Relaxed structures from a DFT study of interstitial H in amorphous In-Ga-Zn oxide (In:Ga:Zn = 1:1:4)

They can include metastable forms and reference structures, such as a clean host or a free molecule. Learned potentials proposed many of the starting structures, and made any amorphous part.

A periodic cell (Ga12HIn12O84Zn48, charge +1), relaxed in r2SCAN:
157
Lattice="12.5209 0 0 0 12.5209 0 0 0 12.5209" pbc="T T T"
Zn 11.031 11.193 0.027
O 5.936 4.517 0.156
Zn 11.86 8.041 0.186
Zn 11.195 2.05 0.277
Ga 7.351 7.682 0.333
Zn 7.702 10.677 0.253
O 3.036 3.65 0.442
O 8.628 9.01 0.37
O 5.278 1.102 0.617
In 9.828 5.279 0.616
O 5.744 8.531 0.688
Ga 3.657 1.917 0.764
O 8.383 3.806 0.956
O 0.385 2.67 1.143
In 1.907 9.377 1.072
In 1.115 0.527 1.297
O 0.781 5.422 1.283
O 8.153 6.508 1.561
O 12.425 8.64 1.914
O 2.104 11.234 1.854
In 9.254 0.042 2.024
O 7.437 11.336 2.037
O 10.907 11.292 2.012
Zn 6.276 0.43 2.089
O 10.425 1.79 2.063
In 6.641 4.819 2.095
Ga 12.391 4.151 2.236
O 2.857 1.356 2.346
O 2.899 8.036 2.274
Zn 1.416 6.794 2.445
O 10.692 4.85 2.531
Zn 8.935 2.959 2.695
In 4.924 8.375 2.667
Ga 11.338 9.775 2.875
O 7.835 1.297 2.98
Zn 8.619 7.693 2.982
O 5.406 6.331 3.136
O 5.09 3.547 3.221
Zn 3.371 11.712 3.24
O 0.418 0.619 3.444
O 5.021 0.249 3.642
O 6.873 8.553 3.563
O 9.694 9.221 3.604
Zn 7.832 10.225 3.556
O 8.027 4.427 3.706
Zn 11.398 1.744 3.848
Zn 1.833 2.097 3.757
O 0.363 3.364 3.86
Ga 4.939 2.013 4.18
Zn 4.355 5.085 4.209
Zn 9.771 5.316 4.225
O 0.644 6.547 4.167
O 4.41 10.041 4.175
O 12.401 10.057 4.364
Ga 0.564 11.738 4.655
Zn 6.655 7.05 4.791
Zn 8.239 0.962 4.891
O 9.855 2.147 4.868
O 8.833 6.975 4.91
Zn 0.38 8.249 5.009
Zn 5.643 11.393 4.983
O 7.581 11.413 5.024
O 2.374 11.673 5.066
O 3.287 2.06 5.233
Zn 7.033 4.003 5.317
In 0.46 4.849 5.348
O 6.381 2.174 5.366
O 2.796 4.88 5.384
Zn 9.975 8.715 5.47
O 5.725 5.476 5.692
Zn 3.134 9.867 5.717
O 10.916 4.927 5.824
O 12.092 12.492 6.007
O 1.945 8.423 6.16
Zn 3.213 0.334 6.398
Zn 9.897 3.311 6.398
Zn 2.578 6.605 6.418
O 11.452 7.964 6.356
Ga 2.76 3.349 6.47
O 5.131 0.015 6.67
Zn 8.373 6.329 6.747
O 0.903 3.113 6.795
O 8.23 4.412 6.775
O 8.176 0.65 6.909
Zn 8.128 11.161 6.895
Ga 6.429 1.303 7.022
O 6.84 7.6 6.965
O 9.917 10.264 7.044
Zn 0.352 1.298 7.334
O 0.912 5.867 7.285
Ga 11.476 11.317 7.329
Ga 5.571 6.278 7.361
In 11.27 6.247 7.526
O 3.961 7.008 7.634
O 3.508 10.421 7.665
Zn 0.819 8.414 7.873
O 0.319 10.293 7.878
O 2.166 0.708 8.001
O 6.725 10.649 8.144
O 3.22 3.589 8.215
Zn 9.619 0.86 8.281
O 6.301 2.499 8.338
O 9.784 2.746 8.256
O 9.364 6.798 8.324
Zn 4.982 11.494 8.424
O 11.575 0.316 8.525
Zn 7.9 3.555 8.53
Zn 10.144 8.771 8.484
Zn 1.892 11.263 8.464
Zn 3.756 8.684 8.593
Zn 6.905 8.723 8.559
In 1.145 4.346 8.809
O 6.131 5.451 8.914
Zn 5.053 3.811 9.001
O 11.578 4.89 9.092
O 11.806 7.883 9.152
O 2.054 8.503 9.506
O 8.608 9.102 9.644
O 8.997 12.181 9.611
In 2.94 1.763 9.848
Zn 8.337 6.149 9.825
O 5.337 8.585 9.786
Zn 7.695 10.857 9.865
O 4.315 0.053 9.977
In 10.454 3.509 10.126
O 1.074 2.719 10.209
O 8.483 4.274 10.313
O 1.224 11.407 10.308
Zn 12.298 0.328 10.404
Zn 5.537 6.712 10.432
Zn 0.459 9.503 10.398
Zn 11.861 6.37 10.468
O 1.138 5.532 10.635
O 4.417 3.065 10.652
Zn 2.303 7.079 10.866
O 10.512 1.629 10.982
Ga 8.916 0.704 11.097
H 2.923 9.454 11.142
O 7.372 1.631 11.208
O 3.922 6.106 11.204
O 7.301 6.898 11.215
Zn 5.76 0.55 11.297
Zn 9.604 8.676 11.256
Zn 2.898 11.775 11.275
O 6.453 11.095 11.36
Zn 5.306 9.506 11.538
O 11.309 9.645 11.501
Zn 7.346 3.439 11.838
O 3.377 9.963 11.845
Ga 4.291 4.46 11.906
O 10.541 6.872 11.864
O 11.242 4.084 12.033
O 1.173 8.261 12.011
O 2.559 0.961 12.077
In 1.056 4.002 12.113
O 12.2 0.21 12.371
O 9.196 12.053 12.492

A periodic cell (Ga12HIn12O84Zn48, charge +1), relaxed in HSE06:
157
Lattice="12.5209 0 0 0 12.5209 0 0 0 12.5209" pbc="T T T"
Zn 11.033 11.201 0.038
O 5.927 4.498 0.174
Zn 11.872 8.066 0.179
Zn 11.201 2.06 0.272
Ga 7.356 7.679 0.316
O 8.624 9.007 0.346
Zn 7.707 10.678 0.257
O 3.037 3.645 0.429
O 5.265 1.091 0.623
In 9.845 5.287 0.62
O 5.757 8.533 0.689
Ga 3.653 1.918 0.765
O 8.395 3.836 0.942
O 0.382 2.68 1.137
In 1.901 9.38 1.097
In 1.122 0.533 1.298
O 0.81 5.414 1.286
O 8.153 6.516 1.55
O 12.421 8.669 1.911
O 2.098 11.238 1.853
In 9.25 0.05 2.009
O 7.448 11.342 2.035
O 10.881 11.293 2.021
Zn 6.27 0.425 2.097
O 10.413 1.795 2.052
In 6.643 4.838 2.089
Ga 12.399 4.161 2.228
O 2.839 1.369 2.338
O 2.912 8.043 2.271
O 10.71 4.874 2.52
Zn 1.447 6.775 2.458
Zn 8.909 2.952 2.662
In 4.933 8.366 2.651
Ga 11.331 9.785 2.879
O 7.843 1.286 2.973
Zn 8.602 7.696 2.981
O 5.407 6.334 3.124
O 5.101 3.546 3.234
Zn 3.365 11.689 3.253
O 0.413 0.615 3.449
O 5.006 0.257 3.64
O 6.862 8.561 3.561
O 9.693 9.218 3.6
Zn 7.833 10.229 3.553
O 8.026 4.421 3.683
Zn 11.394 1.763 3.823
Zn 1.825 2.094 3.762
O 0.36 3.375 3.852
Ga 4.932 2.015 4.189
Zn 4.363 5.082 4.207
Zn 9.77 5.305 4.219
O 0.662 6.542 4.176
O 4.406 10.035 4.176
O 12.396 10.058 4.362
Ga 0.56 11.734 4.655
Zn 6.655 7.067 4.799
Zn 8.246 0.963 4.891
O 9.869 2.126 4.883
O 8.824 6.966 4.896
Zn 0.369 8.242 5.023
Zn 5.636 11.402 4.981
O 7.573 11.411 5.022
O 2.367 11.669 5.07
O 3.283 2.066 5.237
Zn 7.026 4.002 5.295
In 0.453 4.847 5.345
O 6.379 2.168 5.363
O 2.793 4.882 5.378
Zn 9.971 8.703 5.46
O 5.731 5.485 5.682
Zn 3.128 9.862 5.726
O 10.92 4.93 5.824
O 12.119 12.458 6.035
O 1.923 8.429 6.178
Zn 3.211 0.339 6.398
Zn 9.9 3.31 6.397
Zn 2.559 6.603 6.422
O 11.434 7.947 6.357
Ga 2.743 3.358 6.464
O 5.13 0.02 6.673
Zn 8.375 6.313 6.739
O 0.896 3.106 6.784
O 8.225 4.399 6.753
O 8.172 0.648 6.911
Zn 8.129 11.165 6.889
Ga 6.431 1.302 7.015
O 6.849 7.594 6.962
O 9.923 10.268 7.047
Zn 0.361 1.289 7.339
O 0.906 5.839 7.282
Ga 5.569 6.287 7.347
Ga 11.479 11.309 7.355
In 11.278 6.233 7.535
O 3.971 7.039 7.589
O 3.501 10.425 7.672
Zn 0.813 8.407 7.895
O 2.173 0.71 8.009
O 0.286 10.28 7.976
O 6.729 10.65 8.145
O 3.203 3.599 8.202
Zn 9.621 0.865 8.285
O 6.298 2.498 8.326
O 9.783 2.748 8.26
O 9.368 6.772 8.312
Zn 4.98 11.495 8.42
O 11.573 0.315 8.531
Zn 7.901 3.545 8.511
Zn 10.147 8.747 8.462
Zn 1.888 11.268 8.474
Zn 3.743 8.681 8.599
Zn 6.899 8.728 8.554
In 1.145 4.334 8.814
O 6.104 5.456 8.896
Zn 5.041 3.803 8.98
O 11.585 4.865 9.091
O 11.795 7.836 9.138
O 2.05 8.494 9.518
O 8.62 9.088 9.633
O 8.987 12.197 9.617
Zn 8.331 6.144 9.819
O 5.332 8.585 9.783
In 2.947 1.763 9.86
Zn 7.713 10.847 9.857
O 4.317 0.063 9.983
In 10.442 3.511 10.126
O 1.094 2.718 10.21
O 8.48 4.27 10.296
O 1.243 11.429 10.324
Zn 12.317 0.339 10.412
Zn 5.526 6.71 10.417
Zn 0.475 9.533 10.398
Zn 11.859 6.345 10.47
O 4.404 3.081 10.639
O 1.143 5.516 10.637
Zn 2.293 7.073 10.887
O 10.506 1.642 10.985
Ga 8.918 0.71 11.1
O 7.378 1.631 11.231
O 3.925 6.109 11.223
O 7.293 6.89 11.206
Zn 9.622 8.68 11.249
H 2.918 9.455 11.187
Zn 5.771 0.543 11.309
Zn 2.917 11.779 11.287
O 6.468 11.088 11.355
Zn 5.306 9.511 11.537
O 11.319 9.659 11.497
Zn 7.353 3.449 11.836
Ga 4.293 4.46 11.907
O 10.557 6.872 11.878
O 3.385 9.97 11.869
O 11.243 4.096 12.022
O 1.189 8.287 12.026
O 2.559 0.964 12.083
In 1.063 3.999 12.113
O 12.205 0.217 12.384
O 9.199 12.059 12.491

A periodic cell (Ga12HIn12O84Zn48, charge -1), relaxed in r2SCAN:
157
Lattice="12.5209 0 0 0 12.5209 0 0 0 12.5209" pbc="T T T"
O 5.929 4.496 0.112
Zn 11.906 8.069 0.196
Zn 7.674 10.642 0.215
Zn 11.187 2.069 0.273
Ga 7.38 7.665 0.316
O 8.646 9.005 0.326
O 3.04 3.652 0.42
O 5.239 1.097 0.604
In 9.837 5.291 0.601
Ga 3.607 1.899 0.728
O 5.772 8.48 0.679
O 8.391 3.813 0.904
In 2.127 9.472 0.995
O 0.372 2.676 1.153
In 1.095 0.496 1.298
O 0.795 5.436 1.299
O 8.174 6.51 1.565
O 10.389 1.742 2.032
O 12.396 8.551 1.979
O 7.402 11.306 1.998
O 10.907 11.267 1.966
In 9.227 12.509 1.993
Zn 6.227 0.4 2.067
In 6.618 4.792 2.056
O 1.871 11.192 2.082
Ga 12.411 4.171 2.247
O 2.82 1.337 2.319
O 2.897 8.056 2.283
Zn 1.313 6.915 2.418
O 10.688 4.819 2.502
Zn 8.891 2.9 2.614
In 4.918 8.358 2.638
Ga 11.337 9.757 2.833
O 7.806 1.242 2.957
Zn 8.639 7.691 3.023
O 5.383 6.293 3.11
O 5.053 3.532 3.2
Zn 3.312 11.701 3.284
O 0.365 0.622 3.46
O 6.836 8.537 3.544
Zn 7.759 10.209 3.539
O 4.991 0.24 3.631
O 7.972 4.302 3.641
O 9.663 9.271 3.61
Zn 1.799 2.076 3.749
Zn 11.364 1.753 3.821
O 0.343 3.364 3.869
Ga 4.883 2.006 4.174
Zn 4.334 5.056 4.215
Zn 9.736 5.228 4.17
O 0.635 6.526 4.161
O 4.382 10.055 4.189
O 12.2 10.09 4.469
Zn 6.639 6.946 4.688
Ga 0.527 11.75 4.685
O 9.822 2.137 4.833
O 8.678 6.764 4.764
Zn 8.185 0.974 4.876
Zn 0.3 8.186 5.041
Zn 5.609 11.401 4.995
O 7.559 11.398 5.01
O 3.218 2.061 5.145
O 2.33 11.689 5.12
Zn 7.031 3.993 5.302
O 6.315 2.187 5.39
In 0.506 4.833 5.369
O 2.829 4.886 5.465
Zn 10.248 9.329 5.455
O 5.713 5.448 5.691
Zn 3.115 9.879 5.744
O 10.931 4.912 5.772
O 12.088 0.039 6.045
O 1.875 8.468 6.127
Zn 9.919 3.313 6.338
O 11.285 8.018 6.32
Zn 3.208 0.431 6.433
Zn 2.551 6.654 6.45
Ga 2.877 3.34 6.541
O 5.126 0.006 6.667
O 8.256 4.431 6.729
Zn 8.395 6.395 6.653
O 8.146 0.68 6.867
O 1.013 3.175 6.864
Zn 8.068 11.217 6.896
O 6.86 7.608 6.978
Ga 6.366 1.349 7.063
O 9.926 10.437 7.08
O 0.797 6.025 7.188
Ga 5.576 6.305 7.339
Zn 0.355 1.392 7.367
Ga 11.512 11.435 7.421
In 11.203 6.256 7.467
O 4.018 7.168 7.497
O 3.507 10.399 7.689
O 3.942 2.643 7.809
Zn 0.76 8.391 7.864
O 0.278 10.29 7.891
O 2.069 0.617 8.005
O 6.712 10.641 8.141
O 9.908 2.767 8.201
Zn 9.568 0.908 8.26
O 9.318 6.78 8.29
H 2.893 4.781 8.401
Zn 10.13 8.778 8.417
Zn 4.969 11.493 8.422
O 6.592 2.371 8.511
Zn 8.038 3.592 8.476
Zn 1.886 11.213 8.464
O 11.585 0.403 8.588
Zn 6.884 8.717 8.567
Zn 3.73 8.69 8.671
Zn 5.207 3.676 8.92
In 1.195 4.553 8.858
O 6.083 5.441 8.893
O 11.609 4.935 9.073
O 11.733 7.861 9.094
O 1.983 8.42 9.447
O 8.629 9.113 9.615
O 8.967 12.221 9.58
In 2.979 1.763 9.7
Zn 8.316 6.136 9.785
O 5.333 8.584 9.818
Zn 7.7 10.856 9.851
O 4.33 0.063 9.96
In 10.534 3.515 10.102
O 1.133 2.788 10.157
O 8.542 4.27 10.287
O 1.264 11.407 10.322
Zn 12.388 0.345 10.415
Zn 5.534 6.705 10.437
Zn 11.828 6.432 10.454
Zn 0.595 9.53 10.47
O 4.363 3.14 10.559
O 1.073 5.631 10.753
Zn 2.319 7.138 10.926
O 10.477 1.66 10.995
Ga 8.906 0.709 11.094
O 7.315 6.86 11.203
Zn 9.642 8.682 11.22
Zn 5.754 0.504 11.307
O 7.36 1.6 11.317
O 3.925 6.154 11.26
O 6.458 11.078 11.323
Zn 2.961 11.747 11.3
O 11.353 9.639 11.479
Zn 5.191 9.527 11.576
Zn 7.364 3.448 11.787
Ga 4.277 4.463 11.859
O 10.553 6.902 11.885
O 11.254 4.089 12.027
O 2.503 0.956 12.063
In 1.06 4.009 12.114
O 1.212 8.326 12.055
O 3.558 10.228 12.22
O 12.182 0.226 12.356
Zn 11.034 11.193 12.5
O 9.194 12.015 12.457

A periodic cell (Ga12HIn12O84Zn48, charge -1), relaxed in HSE06:
157
Lattice="12.5209 0 0 0 12.5209 0 0 0 12.5209" pbc="T T T"
O 5.927 4.483 0.133
Zn 11.909 8.096 0.206
Zn 7.687 10.646 0.216
Zn 11.198 2.076 0.273
Ga 7.39 7.664 0.298
O 8.645 9.004 0.284
O 3.045 3.644 0.41
O 5.234 1.092 0.609
In 9.855 5.302 0.609
Ga 3.607 1.895 0.737
O 5.785 8.481 0.675
O 8.406 3.842 0.891
In 2.193 9.481 0.979
O 0.373 2.688 1.153
In 1.111 0.494 1.297
O 0.824 5.433 1.314
O 8.177 6.521 1.554
O 10.381 1.74 2.023
O 12.343 8.512 2.013
O 7.415 11.307 1.995
O 10.883 11.251 1.974
In 9.229 12.508 1.981
Zn 6.224 0.389 2.073
In 6.622 4.808 2.054
O 1.889 11.187 2.056
Ga 12.42 4.183 2.244
O 2.811 1.35 2.324
O 2.912 8.067 2.278
Zn 1.287 6.943 2.429
O 10.703 4.837 2.496
Zn 8.868 2.888 2.576
In 4.929 8.335 2.618
Ga 11.316 9.747 2.842
O 7.817 1.227 2.945
Zn 8.622 7.69 3.032
O 5.387 6.29 3.1
O 5.055 3.527 3.209
Zn 3.307 11.666 3.304
O 0.36 0.61 3.46
O 6.819 8.543 3.542
Zn 7.756 10.21 3.54
O 4.98 0.24 3.628
O 7.967 4.287 3.617
O 9.647 9.274 3.621
Zn 1.786 2.073 3.75
Zn 11.362 1.767 3.795
O 0.337 3.371 3.867
Ga 4.87 2.001 4.173
Zn 4.334 5.05 4.21
Zn 9.73 5.212 4.164
O 0.647 6.528 4.186
O 4.375 10.048 4.206
O 12.177 10.091 4.475
O 8.658 6.738 4.747
Zn 6.63 6.96 4.697
Ga 0.512 11.748 4.69
O 9.836 2.118 4.846
Zn 8.192 0.978 4.871
Zn 5.601 11.405 4.998
O 7.548 11.402 5.008
O 3.211 2.057 5.147
Zn 0.271 8.169 5.086
O 2.312 11.673 5.121
Zn 7.017 3.991 5.279
O 6.309 2.179 5.378
In 0.493 4.831 5.369
O 2.82 4.883 5.46
Zn 10.266 9.371 5.456
O 5.708 5.451 5.683
O 10.928 4.915 5.777
Zn 3.102 9.865 5.757
O 12.103 0.024 6.066
O 1.847 8.468 6.162
Zn 9.917 3.31 6.339
O 11.233 8.015 6.344
Zn 3.202 0.423 6.419
Ga 2.857 3.341 6.527
Zn 2.528 6.645 6.461
Zn 8.394 6.373 6.64
O 5.122 0.015 6.673
O 8.245 4.41 6.707
O 8.145 0.687 6.868
O 1.004 3.172 6.855
Zn 8.069 11.231 6.889
Ga 6.371 1.35 7.048
O 6.862 7.601 6.961
O 9.934 10.466 7.076
O 0.78 6.001 7.184
Ga 5.569 6.315 7.322
Zn 0.363 1.387 7.374
Ga 11.519 11.44 7.446
In 11.207 6.238 7.482
O 4.017 7.182 7.466
O 3.503 10.401 7.7
O 3.917 2.681 7.81
Zn 0.756 8.391 7.907
O 0.26 10.287 7.947
O 2.082 0.621 8.001
O 6.718 10.648 8.139
O 9.907 2.769 8.208
Zn 9.575 0.911 8.264
O 9.316 6.743 8.276
H 2.871 4.812 8.413
Zn 10.139 8.748 8.37
Zn 4.969 11.496 8.419
O 6.573 2.379 8.487
Zn 8.04 3.572 8.458
Zn 6.884 8.724 8.546
Zn 1.882 11.222 8.467
O 11.594 0.408 8.599
Zn 3.72 8.682 8.668
Zn 5.206 3.691 8.912
In 1.19 4.538 8.872
O 6.069 5.46 8.876
O 11.615 4.907 9.08
O 11.723 7.814 9.086
O 1.986 8.415 9.476
O 8.65 9.101 9.584
O 8.967 12.236 9.587
In 3.008 1.787 9.667
Zn 8.292 6.125 9.77
O 5.336 8.584 9.802
Zn 7.729 10.845 9.835
O 4.335 0.089 9.958
In 10.512 3.52 10.111
O 1.168 2.778 10.16
O 8.531 4.264 10.269
O 1.285 11.422 10.331
Zn 12.424 0.365 10.426
Zn 5.521 6.712 10.427
Zn 11.825 6.404 10.464
Zn 0.629 9.553 10.504
O 4.367 3.158 10.553
O 1.074 5.612 10.766
O 10.473 1.675 11.001
Zn 2.308 7.124 10.953
Ga 8.911 0.715 11.098
O 7.305 6.856 11.193
Zn 9.665 8.683 11.198
Zn 5.769 0.507 11.315
O 7.371 1.605 11.323
O 3.929 6.153 11.279
O 6.483 11.081 11.31
Zn 2.982 11.773 11.296
O 11.37 9.647 11.485
Zn 5.218 9.535 11.563
Zn 7.37 3.455 11.789
Ga 4.283 4.462 11.866
O 10.566 6.901 11.897
O 11.256 4.102 12.021
O 2.496 0.947 12.1
In 1.072 4.007 12.126
O 1.226 8.341 12.089
O 3.58 10.236 12.192
O 12.189 0.233 12.369
Zn 11.04 11.201 12.509
O 9.2 12.024 12.456

A periodic cell (Ga12HIn12O84Zn48, charge +1), relaxed in r2SCAN:
157
Lattice="12.5209 0 0 0 12.5209 0 0 0 12.5209" pbc="T T T"
Zn 11.07 11.186 0.006
O 5.949 4.447 0.165
Zn 11.947 8.027 0.205
Zn 11.172 2.04 0.281
Ga 7.377 7.698 0.342
Zn 7.683 10.659 0.251
O 3.024 3.602 0.424
O 8.665 9.02 0.387
O 5.27 1.081 0.613
In 9.862 5.296 0.613
O 5.771 8.527 0.709
Ga 3.637 1.871 0.763
O 8.41 3.823 0.949
O 0.369 2.62 1.147
In 2.056 9.41 1.065
O 0.774 5.315 1.234
In 1.085 0.499 1.321
O 8.19 6.522 1.57
In 9.237 0.046 1.995
O 12.364 8.662 1.959
O 2.001 11.221 1.994
O 7.431 11.334 2.033
O 10.908 11.332 1.997
Zn 6.265 0.424 2.089
O 10.408 1.792 2.067
In 6.659 4.821 2.086
Ga 12.386 4.112 2.24
Zn 1.462 6.806 2.181
O 2.852 1.329 2.355
O 2.922 8.098 2.428
O 10.692 4.834 2.531
Zn 8.927 2.963 2.691
In 4.951 8.379 2.687
Ga 11.303 9.815 2.866
O 7.824 1.298 2.972
Zn 8.633 7.711 2.997
O 5.44 6.322 3.132
O 5.099 3.561 3.231
Zn 3.372 11.718 3.262
O 0.403 0.618 3.474
O 6.882 8.557 3.591
O 9.669 9.264 3.624
Zn 7.826 10.24 3.565
O 5.024 0.255 3.657
O 8.022 4.426 3.715
Zn 1.83 2.083 3.758
Zn 11.382 1.734 3.853
O 0.354 3.336 3.865
O 0.709 6.472 3.975
Ga 4.949 2.024 4.178
Zn 4.35 5.103 4.199
Zn 9.76 5.324 4.213
O 4.44 10.06 4.216
O 12.362 10.047 4.387
Ga 0.577 11.711 4.641
Zn 0.47 8.2 4.678
Zn 6.662 7.031 4.783
Zn 8.227 0.951 4.889
O 9.846 2.117 4.886
O 8.848 6.989 4.928
Zn 5.658 11.403 5.002
O 7.596 11.422 5.042
O 2.377 11.664 5.093
O 3.294 2.078 5.228
Zn 7.012 4.018 5.327
In 0.477 4.878 5.282
O 6.382 2.177 5.378
O 2.803 4.901 5.387
Zn 10.026 8.753 5.468
O 5.705 5.507 5.71
Zn 3.157 9.86 5.723
O 10.926 4.902 5.783
O 12.133 12.439 6.032
O 1.896 8.434 6.057
O 11.533 7.884 6.211
Zn 3.229 0.364 6.37
Zn 9.878 3.31 6.386
Zn 2.542 6.625 6.427
Ga 2.752 3.365 6.463
O 5.13 0.001 6.694
O 0.895 3.118 6.778
O 8.229 4.444 6.766
Zn 8.337 6.36 6.76
O 8.166 0.641 6.925
Zn 8.13 11.154 6.916
Ga 6.424 1.302 7.036
O 6.818 7.609 7.023
O 9.948 10.231 7.069
O 0.885 5.851 7.239
Zn 0.352 1.311 7.306
Ga 5.523 6.306 7.384
Zn 0.488 8.5 7.439
Ga 11.455 11.364 7.383
In 11.251 6.196 7.47
O 3.901 7.043 7.663
O 3.476 10.359 7.702
O 2.18 0.735 7.966
O 0.273 10.309 8.047
O 3.187 3.608 8.214
O 6.73 10.629 8.161
Zn 9.599 0.893 8.29
O 6.29 2.519 8.33
O 9.756 2.776 8.253
O 9.393 6.813 8.317
Zn 4.976 11.46 8.433
O 11.561 0.376 8.514
Zn 7.867 3.605 8.525
Zn 10.099 8.753 8.524
Zn 1.94 11.329 8.463
Zn 6.873 8.717 8.624
Zn 3.708 8.662 8.686
In 1.13 4.307 8.781
O 6.087 5.438 8.909
Zn 5.011 3.802 9.001
O 11.577 4.903 9.084
O 11.87 7.921 9.064
O 9.009 12.151 9.586
O 8.616 9.088 9.71
O 5.315 8.569 9.839
In 2.921 1.691 9.879
Zn 8.406 6.183 9.863
Zn 7.684 10.851 9.893
O 4.309 0.011 9.976
O 2.166 8.675 9.978
In 10.439 3.522 10.12
Zn 0.296 9.692 10.09
O 1.002 2.615 10.184
O 8.477 4.296 10.308
O 1.227 11.537 10.264
Zn 12.389 0.535 10.41
Zn 11.925 6.4 10.42
Zn 5.571 6.693 10.459
O 4.407 2.996 10.637
O 1.169 5.48 10.595
H 2.595 9.211 10.716
O 10.505 1.637 10.967
Ga 8.931 0.673 11.078
Zn 2.343 6.961 11.139
O 7.386 1.601 11.208
O 3.978 6.016 11.202
O 7.331 6.877 11.241
Zn 5.756 0.524 11.296
Zn 9.672 8.68 11.304
Zn 2.899 11.697 11.336
O 6.436 11.072 11.368
O 11.436 9.614 11.495
Zn 5.176 9.536 11.601
Zn 7.38 3.409 11.842
O 10.599 6.88 11.824
Ga 4.315 4.372 11.908
O 11.237 4.066 12.023
O 3.335 9.981 11.971
O 2.545 0.927 12.074
In 1.033 3.944 12.098
O 12.192 0.223 12.366
O 1.332 7.8 12.513
O 9.211 12.014 12.466

A periodic cell (Ga12HIn12O84Zn48, charge +1), relaxed in HSE06:
157
Lattice="12.5209 0 0 0 12.5209 0 0 0 12.5209" pbc="T T T"
O 1.307 7.909 0.029
Zn 11.068 11.199 0.011
O 5.949 4.442 0.191
Zn 11.912 8.083 0.227
Zn 11.189 2.053 0.282
Ga 7.372 7.689 0.339
Zn 7.697 10.669 0.257
O 3.028 3.6 0.42
O 8.648 9.016 0.367
O 5.266 1.077 0.613
In 9.89 5.311 0.631
O 5.772 8.53 0.71
Ga 3.639 1.872 0.754
O 8.43 3.854 0.939
In 2.272 9.438 0.985
O 0.379 2.636 1.144
O 0.796 5.335 1.237
In 1.106 0.499 1.305
O 8.192 6.532 1.573
O 2.028 11.207 1.937
In 9.253 0.024 2
O 7.441 11.338 2.034
O 10.886 11.261 1.993
Zn 6.27 0.427 2.094
O 10.409 1.768 2.058
In 6.669 4.832 2.091
O 12.093 8.363 2.094
Ga 12.417 4.132 2.239
Zn 1.301 6.921 2.197
O 2.84 1.327 2.335
O 2.939 8.117 2.401
O 10.715 4.83 2.53
Zn 8.92 2.946 2.651
In 4.96 8.351 2.687
Ga 11.253 9.748 2.879
O 7.848 1.281 2.963
Zn 8.621 7.724 3.007
O 5.447 6.314 3.13
O 5.111 3.553 3.244
Zn 3.363 11.695 3.269
O 0.403 0.599 3.454
O 5.012 0.265 3.647
O 6.86 8.558 3.598
Zn 7.794 10.249 3.578
O 8.03 4.405 3.697
O 9.614 9.292 3.677
Zn 11.39 1.748 3.828
Zn 1.828 2.067 3.751
O 0.362 3.335 3.858
O 0.762 6.459 4.043
Ga 4.944 2.022 4.188
Zn 4.352 5.091 4.197
Zn 9.766 5.308 4.208
O 4.431 10.06 4.223
O 12.373 10.033 4.339
Ga 0.56 11.696 4.624
Zn 0.438 8.185 4.72
Zn 6.667 7.035 4.796
Zn 8.236 0.959 4.89
O 9.872 2.089 4.905
O 8.839 6.965 4.922
Zn 5.635 11.421 5.006
O 7.571 11.44 5.046
O 2.36 11.661 5.083
O 3.288 2.075 5.232
Zn 7.011 4.013 5.308
In 0.477 4.852 5.296
O 6.383 2.168 5.374
O 2.809 4.886 5.397
Zn 9.999 8.736 5.487
O 5.712 5.503 5.706
Zn 3.14 9.859 5.726
O 10.935 4.902 5.792
O 12.146 12.412 6.034
O 1.876 8.441 6.082
O 11.508 7.883 6.243
Zn 3.216 0.361 6.366
Zn 9.888 3.303 6.387
Zn 2.522 6.621 6.407
Ga 2.742 3.36 6.467
O 5.121 0.016 6.696
O 0.893 3.113 6.777
O 8.229 4.42 6.753
Zn 8.344 6.331 6.762
O 8.164 0.648 6.936
Zn 8.127 11.168 6.906
Ga 6.425 1.304 7.03
O 6.83 7.595 7.008
O 9.944 10.239 7.075
O 0.883 5.832 7.25
Zn 0.357 1.3 7.302
Ga 5.519 6.311 7.367
Ga 11.454 11.358 7.385
In 11.262 6.179 7.481
Zn 0.479 8.497 7.465
O 3.906 7.06 7.613
O 3.469 10.369 7.71
O 2.18 0.737 7.973
O 0.256 10.305 8.069
O 3.177 3.602 8.215
O 6.733 10.637 8.159
Zn 9.605 0.899 8.296
O 6.29 2.519 8.321
O 9.772 2.78 8.263
O 9.403 6.789 8.312
Zn 4.973 11.47 8.424
O 11.564 0.368 8.507
Zn 7.884 3.58 8.513
Zn 10.105 8.734 8.508
Zn 1.922 11.335 8.461
Zn 6.876 8.724 8.597
Zn 3.703 8.654 8.667
In 1.139 4.318 8.797
O 6.057 5.457 8.9
Zn 5.016 3.802 8.989
O 11.588 4.89 9.091
O 11.866 7.91 9.077
O 9.019 12.172 9.603
O 8.623 9.077 9.692
O 5.322 8.562 9.806
In 2.938 1.73 9.874
Zn 8.397 6.179 9.868
Zn 7.717 10.849 9.871
O 4.321 0.055 9.962
O 2.168 8.658 9.976
In 10.437 3.53 10.129
Zn 0.294 9.687 10.105
O 1.036 2.647 10.19
O 8.479 4.293 10.291
O 1.223 11.527 10.271
Zn 12.39 0.525 10.414
Zn 11.909 6.386 10.429
Zn 5.547 6.695 10.45
O 4.399 3.044 10.638
O 1.167 5.494 10.614
H 2.616 9.217 10.672
O 10.514 1.649 10.97
Ga 8.94 0.688 11.091
O 7.401 1.615 11.222
O 7.314 6.881 11.236
Zn 2.311 6.976 11.195
Zn 5.776 0.53 11.302
O 3.972 6.057 11.274
Zn 9.662 8.669 11.298
Zn 2.921 11.733 11.282
O 6.474 11.083 11.352
O 11.422 9.621 11.503
Zn 5.248 9.533 11.562
Zn 7.39 3.429 11.845
O 10.588 6.875 11.822
Ga 4.316 4.397 11.931
O 3.414 10.016 11.882
O 11.24 4.079 12.02
O 2.549 0.937 12.064
In 1.043 3.961 12.11
O 12.201 0.227 12.377
O 9.218 12.032 12.476
